Relaxed surfaces of Ir3Pt19Cu2Si12 (P-42m)

Miller indices refer to the conventional cell with roughly a = 5.7 Å, c = 16.9 Å. A slab's termination, or an adsorbate's site, needn't be the most stable one. Unless it was free, the lattice is the bulk crystal's, which may come from another functional.

A (113) slab (6 Cu, 9 Ir, 57 Pt and 36 Si atoms), relaxed in RPBE with the first 36 atoms held:
108
Lattice="8.1048 0 0 4.0524 21.1104 0 0 0 22.6613" pbc="T T F"
Pt 4.052 2.387 10.511
Pt 8.105 2.387 10.511
Pt 2.026 5.852 10.473
Pt 6.079 5.852 10.473
Pt 4.052 9.406 10.498
Pt 8.105 9.412 10.503
Pt 6.079 12.942 10.511
Pt 10.131 12.942 10.511
Pt 4.052 16.473 10.52
Pt 8.105 16.479 10.524
Pt 6.079 20.033 10.549
Pt 10.131 20.033 10.549
Si 8.105 0.066 11.323
Si 2.001 3.556 11.335
Si 6.104 3.556 11.335
Si 4.052 7.049 11.271
Si 8.105 7.007 11.332
Si 2.063 10.615 11.35
Si 6.042 10.615 11.35
Si 8.105 14.125 11.299
Si 4.052 0.037 11.365
Si 4.052 14.082 11.359
Si 6.116 17.69 11.377
Si 10.094 17.69 11.377
Ir 8.105 4.709 12.147
Cu 2.026 1.22 12.168
Cu 6.079 1.22 12.168
Pt 4.052 4.727 12.159
Pt 2.026 8.24 12.156
Pt 6.079 8.24 12.156
Ir 4.052 11.776 12.168
Pt 8.105 11.776 12.168
Pt 6.079 15.311 12.18
Pt 10.131 15.311 12.18
Pt 4.052 18.824 12.176
Ir 8.105 18.842 12.188
Pt 2.039 1.291 7.376
Pt 6.066 1.291 7.376
Pt 4.052 4.644 7.416
Pt 2.011 8.256 7.352
Pt 6.093 8.256 7.352
Pt 4.052 11.785 7.448
Pt 8.105 11.764 7.37
Pt 6.062 15.315 7.355
Pt 10.147 15.315 7.355
Pt 4.052 18.822 7.402
Pt 8.105 4.656 7.537
Pt 8.105 18.839 7.475
Si 8.105 2.324 7.972
Si 4.052 2.368 7.999
Si 2.068 5.932 7.965
Si 6.037 5.932 7.965
Si 4.052 9.375 7.973
Si 8.105 9.423 7.984
Si 6.121 12.985 7.981
Si 10.089 12.985 7.981
Si 8.105 16.434 7.99
Si 4.052 16.48 8
Si 6.039 20.044 8.008
Si 10.171 20.044 8.008
Ir 4.052 7.053 8.848
Pt 4.052 0.078 8.897
Ir 8.105 0.075 8.891
Cu 2.036 3.561 8.878
Cu 6.069 3.561 8.878
Pt 8.105 7.067 8.871
Pt 6.083 10.593 8.879
Pt 10.127 10.593 8.879
Pt 4.052 14.14 8.89
Ir 8.105 14.136 8.869
Pt 6.075 17.651 8.906
Pt 10.135 17.651 8.906
Pt 2.045 3.52 13.748
Pt 6.059 3.52 13.748
Pt 8.105 0.028 13.838
Pt 4.052 0.055 13.839
Pt 4.052 7.061 13.775
Pt 8.105 7.077 13.773
Pt 6.099 10.579 13.792
Pt 10.11 10.579 13.792
Pt 4.052 14.135 13.8
Pt 8.105 14.117 13.795
Pt 6.069 17.66 13.833
Pt 10.141 17.66 13.833
Si 8.105 4.726 14.597
Si 4.052 11.76 14.616
Si 8.105 18.764 14.588
Si 2.057 1.278 14.748
Si 6.048 1.278 14.748
Si 4.052 4.704 14.728
Si 1.994 8.252 14.737
Si 6.111 8.252 14.737
Si 8.105 11.722 14.748
Si 4.052 18.729 14.689
Si 6.047 15.295 14.769
Si 10.162 15.295 14.769
Cu 6.079 19.995 15.052
Cu 10.131 19.995 15.052
Ir 4.052 2.408 15.338
Pt 8.105 2.405 15.275
Pt 2.021 5.889 15.289
Pt 6.084 5.889 15.289
Pt 4.052 9.409 15.274
Ir 8.105 9.405 15.346
Pt 6.078 12.931 15.293
Pt 10.132 12.931 15.293
Pt 8.105 16.451 15.306
Ir 4.052 16.457 15.354

A (113) slab (6 Cu, 9 Ir, 57 Pt and 36 Si atoms), relaxed in RPBE with the first 60 atoms held:
108
Lattice="8.1048 0 0 4.0524 21.1104 0 0 0 22.6613" pbc="T T F"
Pt 2.039 1.291 6.126
Pt 6.066 1.291 6.126
Pt 2.011 8.256 6.102
Pt 6.093 8.256 6.102
Pt 8.105 11.764 6.12
Pt 6.062 15.315 6.105
Pt 10.147 15.315 6.105
Pt 4.052 4.644 6.166
Pt 4.052 11.785 6.198
Pt 4.052 18.822 6.152
Pt 8.105 18.839 6.225
Pt 8.105 4.656 6.287
Si 8.105 2.324 6.722
Si 4.052 2.368 6.749
Si 2.068 5.932 6.715
Si 6.037 5.932 6.715
Si 4.052 9.375 6.723
Si 8.105 9.423 6.734
Si 6.121 12.985 6.731
Si 10.089 12.985 6.731
Si 8.105 16.434 6.74
Si 4.052 16.48 6.75
Si 6.039 20.044 6.758
Si 10.171 20.044 6.758
Pt 4.052 0.078 7.647
Ir 8.105 0.075 7.641
Cu 2.036 3.561 7.628
Cu 6.069 3.561 7.628
Ir 4.052 7.053 7.598
Pt 8.105 7.067 7.621
Pt 6.083 10.593 7.629
Pt 10.127 10.593 7.629
Pt 4.052 14.14 7.64
Ir 8.105 14.136 7.619
Pt 6.075 17.651 7.656
Pt 10.135 17.651 7.656
Pt 2.026 5.852 9.223
Pt 6.079 5.852 9.223
Pt 4.052 9.406 9.248
Pt 4.052 2.387 9.261
Pt 8.105 2.387 9.261
Pt 8.105 9.412 9.253
Pt 6.079 12.942 9.261
Pt 10.131 12.942 9.261
Pt 4.052 16.473 9.27
Pt 8.105 16.479 9.274
Pt 6.079 20.033 9.299
Pt 10.131 20.033 9.299
Si 4.052 7.049 10.021
Si 8.105 14.125 10.049
Si 4.052 0.037 10.115
Si 8.105 0.066 10.073
Si 2.001 3.556 10.085
Si 6.104 3.556 10.085
Si 8.105 7.007 10.082
Si 2.063 10.615 10.1
Si 6.042 10.615 10.1
Si 4.052 14.082 10.109
Si 6.116 17.69 10.127
Si 10.094 17.69 10.127
Pt 4.052 4.713 10.913
Ir 8.105 4.702 10.895
Pt 2.027 8.234 10.917
Pt 6.078 8.234 10.917
Ir 4.052 11.765 10.913
Pt 8.105 11.768 10.93
Pt 4.053 18.828 10.937
Ir 8.105 18.844 10.917
Cu 2.029 1.19 10.998
Cu 6.075 1.19 10.998
Pt 6.079 15.305 10.951
Pt 10.131 15.305 10.951
Pt 2.045 3.511 12.503
Pt 6.061 3.511 12.503
Pt 4.053 7.051 12.528
Pt 8.105 7.07 12.526
Pt 6.098 10.572 12.546
Pt 10.112 10.572 12.546
Pt 4.053 0.046 12.603
Pt 8.105 0.021 12.607
Pt 4.053 14.124 12.554
Pt 8.105 14.108 12.552
Pt 6.071 17.66 12.584
Pt 10.14 17.66 12.584
Si 8.105 4.72 13.347
Si 8.105 18.76 13.325
Si 4.053 11.752 13.367
Si 4.053 18.725 13.447
Si 2.057 1.272 13.534
Si 6.048 1.272 13.534
Si 4.053 4.697 13.479
Si 1.994 8.245 13.493
Si 6.112 8.245 13.494
Si 8.105 11.715 13.506
Si 6.048 15.289 13.527
Si 10.163 15.288 13.528
Cu 6.081 19.988 13.815
Cu 10.129 19.988 13.815
Pt 8.105 2.403 14.041
Pt 2.02 5.882 14.042
Pt 6.085 5.882 14.043
Pt 4.052 9.401 14.028
Pt 6.077 12.923 14.05
Ir 4.052 2.405 14.103
Ir 8.105 9.399 14.101
Pt 10.133 12.923 14.05
Pt 8.105 16.448 14.054
Ir 4.053 16.452 14.106

A (113) slab (6 Cu, 9 Ir, 57 Pt and 36 Si atoms), relaxed in RPBE with the first 60 atoms held:
108
Lattice="8.1048 0 0 4.0524 21.1104 0 0 0 22.6613" pbc="T T F"
Ir 4.052 2.408 6.074
Pt 8.105 2.405 6.136
Pt 2.021 5.889 6.122
Pt 6.084 5.889 6.122
Pt 4.052 9.409 6.137
Ir 8.105 9.405 6.066
Pt 6.078 12.931 6.118
Pt 10.132 12.931 6.118
Ir 4.052 16.457 6.057
Pt 8.105 16.451 6.106
Cu 6.079 19.995 6.359
Cu 10.131 19.995 6.359
Si 6.047 15.295 6.643
Si 10.162 15.295 6.643
Si 2.057 1.278 6.663
Si 6.048 1.278 6.663
Si 4.052 4.704 6.684
Si 1.994 8.252 6.674
Si 6.111 8.252 6.674
Si 8.105 11.722 6.663
Si 4.052 18.729 6.722
Si 8.105 4.726 6.814
Si 4.052 11.76 6.795
Si 8.105 18.764 6.823
Pt 8.105 0.028 7.573
Pt 4.052 0.055 7.572
Pt 4.052 7.061 7.636
Pt 8.105 7.077 7.638
Pt 6.099 10.579 7.62
Pt 10.11 10.579 7.62
Pt 4.052 14.135 7.612
Pt 8.105 14.117 7.616
Pt 6.069 17.66 7.578
Pt 10.141 17.66 7.578
Pt 2.045 3.52 7.664
Pt 6.059 3.52 7.664
Cu 2.026 1.22 9.244
Cu 6.079 1.22 9.244
Ir 4.052 11.776 9.244
Pt 8.105 11.776 9.244
Pt 6.079 15.311 9.232
Pt 10.131 15.311 9.232
Pt 4.052 18.824 9.235
Ir 8.105 18.842 9.223
Pt 4.052 4.727 9.252
Ir 8.105 4.709 9.265
Pt 2.026 8.24 9.256
Pt 6.079 8.24 9.256
Si 4.052 0.037 10.047
Si 6.116 17.69 10.034
Si 10.094 17.69 10.034
Si 8.105 0.066 10.088
Si 2.001 3.556 10.077
Si 6.104 3.556 10.077
Si 4.052 7.049 10.14
Si 8.105 7.007 10.079
Si 2.063 10.615 10.062
Si 6.042 10.615 10.062
Si 4.052 14.082 10.052
Si 8.105 14.125 10.113
Pt 4.052 2.395 10.88
Pt 8.105 2.39 10.921
Pt 4.052 9.404 10.929
Pt 8.105 9.414 10.891
Pt 6.082 12.952 10.919
Pt 10.128 12.952 10.919
Pt 4.052 16.484 10.871
Pt 8.105 16.485 10.898
Pt 6.075 20.04 10.877
Pt 10.135 20.04 10.877
Pt 2.028 5.852 10.959
Pt 6.076 5.852 10.959
Pt 4.052 0.086 12.513
Ir 8.105 0.081 12.53
Cu 2.034 3.566 12.538
Cu 6.071 3.566 12.538
Pt 8.105 7.073 12.544
Pt 6.086 10.595 12.533
Pt 10.124 10.595 12.533
Pt 4.052 14.151 12.522
Pt 6.072 17.655 12.507
Pt 10.138 17.655 12.507
Ir 4.052 7.055 12.573
Ir 8.105 14.145 12.55
Si 4.052 2.374 13.398
Si 4.052 9.378 13.448
Si 8.105 9.427 13.42
Si 6.121 12.992 13.441
Si 10.088 12.992 13.441
Si 8.105 16.44 13.429
Si 4.052 16.486 13.404
Si 6.038 20.05 13.413
Si 10.172 20.05 13.413
Si 8.105 2.33 13.455
Si 2.068 5.937 13.461
Si 6.037 5.937 13.461
Pt 8.105 4.664 13.887
Pt 8.105 18.845 13.936
Pt 2.042 1.299 14.039
Pt 6.063 1.299 14.039
Pt 4.052 4.645 14.002
Pt 4.052 11.79 13.96
Pt 8.105 11.768 14.044
Pt 4.052 18.827 14.015
Pt 2.01 8.261 14.064
Pt 6.094 8.261 14.064
Pt 6.061 15.323 14.061
Pt 10.148 15.323 14.061

A (113) slab with C added as an adsorbate (1 C, 6 Cu, 9 Ir, 57 Pt and 36 Si atoms), relaxed in RPBE with the first 60 atoms held:
109
Lattice="8.1048 0 0 4.0524 21.1104 0 0 0 22.6613" pbc="T T F"
Pt 2.039 1.291 6.126
Pt 6.066 1.291 6.126
Pt 2.011 8.256 6.102
Pt 6.093 8.256 6.102
Pt 8.105 11.764 6.12
Pt 6.062 15.315 6.105
Pt 10.147 15.315 6.105
Pt 4.052 4.644 6.166
Pt 4.052 11.785 6.198
Pt 4.052 18.822 6.152
Pt 8.105 18.839 6.225
Pt 8.105 4.656 6.287
Si 8.105 2.324 6.722
Si 4.052 2.368 6.749
Si 2.068 5.932 6.715
Si 6.037 5.932 6.715
Si 4.052 9.375 6.723
Si 8.105 9.423 6.734
Si 6.121 12.985 6.731
Si 10.089 12.985 6.731
Si 8.105 16.434 6.74
Si 4.052 16.48 6.75
Si 6.039 20.044 6.758
Si 10.171 20.044 6.758
Pt 4.052 0.078 7.647
Ir 8.105 0.075 7.641
Cu 2.036 3.561 7.628
Cu 6.069 3.561 7.628
Ir 4.052 7.053 7.598
Pt 8.105 7.067 7.621
Pt 6.083 10.593 7.629
Pt 10.127 10.593 7.629
Pt 4.052 14.14 7.64
Ir 8.105 14.136 7.619
Pt 6.075 17.651 7.656
Pt 10.135 17.651 7.656
Pt 2.026 5.852 9.223
Pt 6.079 5.852 9.223
Pt 4.052 9.406 9.248
Pt 4.052 2.387 9.261
Pt 8.105 2.387 9.261
Pt 8.105 9.412 9.253
Pt 6.079 12.942 9.261
Pt 10.131 12.942 9.261
Pt 4.052 16.473 9.27
Pt 8.105 16.479 9.274
Pt 6.079 20.033 9.299
Pt 10.131 20.033 9.299
Si 4.052 7.049 10.021
Si 8.105 14.125 10.049
Si 4.052 0.037 10.115
Si 8.105 0.066 10.073
Si 2.001 3.556 10.085
Si 6.104 3.556 10.085
Si 8.105 7.007 10.082
Si 2.063 10.615 10.1
Si 6.042 10.615 10.1
Si 4.052 14.082 10.109
Si 6.116 17.69 10.127
Si 10.094 17.69 10.127
Pt 4.052 4.711 10.907
Ir 8.105 4.699 10.892
Pt 2.028 8.229 10.913
Pt 6.077 8.228 10.913
Ir 4.053 11.77 10.925
Pt 8.105 11.754 10.93
Pt 4.052 18.825 10.921
Ir 8.105 18.838 10.929
Cu 2.028 1.189 11.001
Cu 6.076 1.189 11.001
Pt 6.068 15.31 10.953
Pt 10.141 15.311 10.953
Pt 2.046 3.517 12.501
Pt 6.059 3.518 12.502
Pt 4.052 7.043 12.524
Pt 8.104 7.065 12.522
Pt 6.094 10.552 12.54
Pt 10.115 10.552 12.541
Pt 8.105 14.082 12.527
Pt 8.105 0.05 12.588
Pt 4.052 0.061 12.59
Pt 4.052 14.136 12.593
Pt 6.049 17.664 12.608
Pt 10.16 17.665 12.609
Si 8.105 4.728 13.343
Si 8.105 18.772 13.329
Si 4.052 11.725 13.376
Si 4.053 18.823 13.383
Si 2.059 1.291 13.534
Si 6.046 1.292 13.532
Si 4.052 4.699 13.474
Si 1.995 8.235 13.494
Si 6.109 8.236 13.494
Si 8.105 11.68 13.502
Si 6.101 15.244 13.477
Si 10.108 15.244 13.477
Cu 6.09 20.015 13.807
Cu 10.12 20.015 13.806
Pt 8.104 2.422 14.045
Pt 2.021 5.881 14.046
Pt 6.083 5.881 14.047
Pt 4.052 9.383 14.034
Pt 6.085 12.895 14.036
Pt 10.124 12.896 14.036
Pt 8.104 16.438 14.025
Ir 4.052 2.414 14.109
Ir 8.104 9.378 14.103
Ir 4.052 16.467 14.165
C 4.051 16.481 15.873

A (113) slab with C added as an adsorbate (1 C, 6 Cu, 9 Ir, 57 Pt and 36 Si atoms), relaxed in RPBE with the first 60 atoms held:
109
Lattice="8.1048 0 0 4.0524 21.1104 0 0 0 22.6613" pbc="T T F"
Pt 2.039 1.291 6.126
Pt 6.066 1.291 6.126
Pt 2.011 8.256 6.102
Pt 6.093 8.256 6.102
Pt 8.105 11.764 6.12
Pt 6.062 15.315 6.105
Pt 10.147 15.315 6.105
Pt 4.052 4.644 6.166
Pt 4.052 11.785 6.198
Pt 4.052 18.822 6.152
Pt 8.105 18.839 6.225
Pt 8.105 4.656 6.287
Si 8.105 2.324 6.722
Si 4.052 2.368 6.749
Si 2.068 5.932 6.715
Si 6.037 5.932 6.715
Si 4.052 9.375 6.723
Si 8.105 9.423 6.734
Si 6.121 12.985 6.731
Si 10.089 12.985 6.731
Si 8.105 16.434 6.74
Si 4.052 16.48 6.75
Si 6.039 20.044 6.758
Si 10.171 20.044 6.758
Pt 4.052 0.078 7.647
Ir 8.105 0.075 7.641
Cu 2.036 3.561 7.628
Cu 6.069 3.561 7.628
Ir 4.052 7.053 7.598
Pt 8.105 7.067 7.621
Pt 6.083 10.593 7.629
Pt 10.127 10.593 7.629
Pt 4.052 14.14 7.64
Ir 8.105 14.136 7.619
Pt 6.075 17.651 7.656
Pt 10.135 17.651 7.656
Pt 2.026 5.852 9.223
Pt 6.079 5.852 9.223
Pt 4.052 9.406 9.248
Pt 4.052 2.387 9.261
Pt 8.105 2.387 9.261
Pt 8.105 9.412 9.253
Pt 6.079 12.942 9.261
Pt 10.131 12.942 9.261
Pt 4.052 16.473 9.27
Pt 8.105 16.479 9.274
Pt 6.079 20.033 9.299
Pt 10.131 20.033 9.299
Si 4.052 7.049 10.021
Si 8.105 14.125 10.049
Si 4.052 0.037 10.115
Si 8.105 0.066 10.073
Si 2.001 3.556 10.085
Si 6.104 3.556 10.085
Si 8.105 7.007 10.082
Si 2.063 10.615 10.1
Si 6.042 10.615 10.1
Si 4.052 14.082 10.109
Si 6.116 17.69 10.127
Si 10.094 17.69 10.127
Pt 4.052 4.722 10.862
Ir 8.091 4.701 10.896
Pt 2.026 8.234 10.908
Pt 6.109 8.218 10.945
Ir 4.055 11.764 10.916
Pt 8.111 11.767 10.933
Pt 6.081 15.304 10.95
Pt 10.131 15.305 10.95
Pt 4.05 18.817 10.933
Ir 8.105 18.86 10.931
Cu 2.035 1.15 10.984
Cu 6.058 1.174 11.032
Pt 2.003 3.514 12.433
Pt 6.017 3.469 12.517
Pt 4.01 7.081 12.538
Pt 6.113 10.575 12.546
Pt 10.124 10.563 12.547
Pt 8.227 7.03 12.592
Pt 4.054 14.125 12.553
Pt 8.108 14.111 12.553
Pt 6.07 17.658 12.582
Pt 10.134 17.66 12.585
Pt 12.143 21.106 12.589
Pt 4.041 0.112 12.677
Si 4.113 4.793 13.287
Si 8.1 18.768 13.329
Si 8.11 4.703 13.353
Si 4.059 11.751 13.368
Si 4.047 18.716 13.444
Si 2.012 1.264 13.495
Si 6.153 8.258 13.483
Si 8.116 11.714 13.509
Si 6.049 15.29 13.525
Si 10.161 15.289 13.527
Si 5.978 1.269 13.64
Si 2.018 8.236 13.551
Cu 6.07 19.98 13.811
Cu 10.123 19.985 13.818
Pt 8.059 2.37 13.993
Pt 6.115 5.912 14.002
Pt 4.078 9.406 14.033
Pt 6.083 12.926 14.046
Pt 10.138 12.924 14.047
Ir 8.129 9.401 14.115
Ir 4.051 16.449 14.107
Pt 8.103 16.452 14.057
Ir 3.873 2.591 14.23
Pt 2.08 5.688 14.298
C 3.112 4.093 15.093
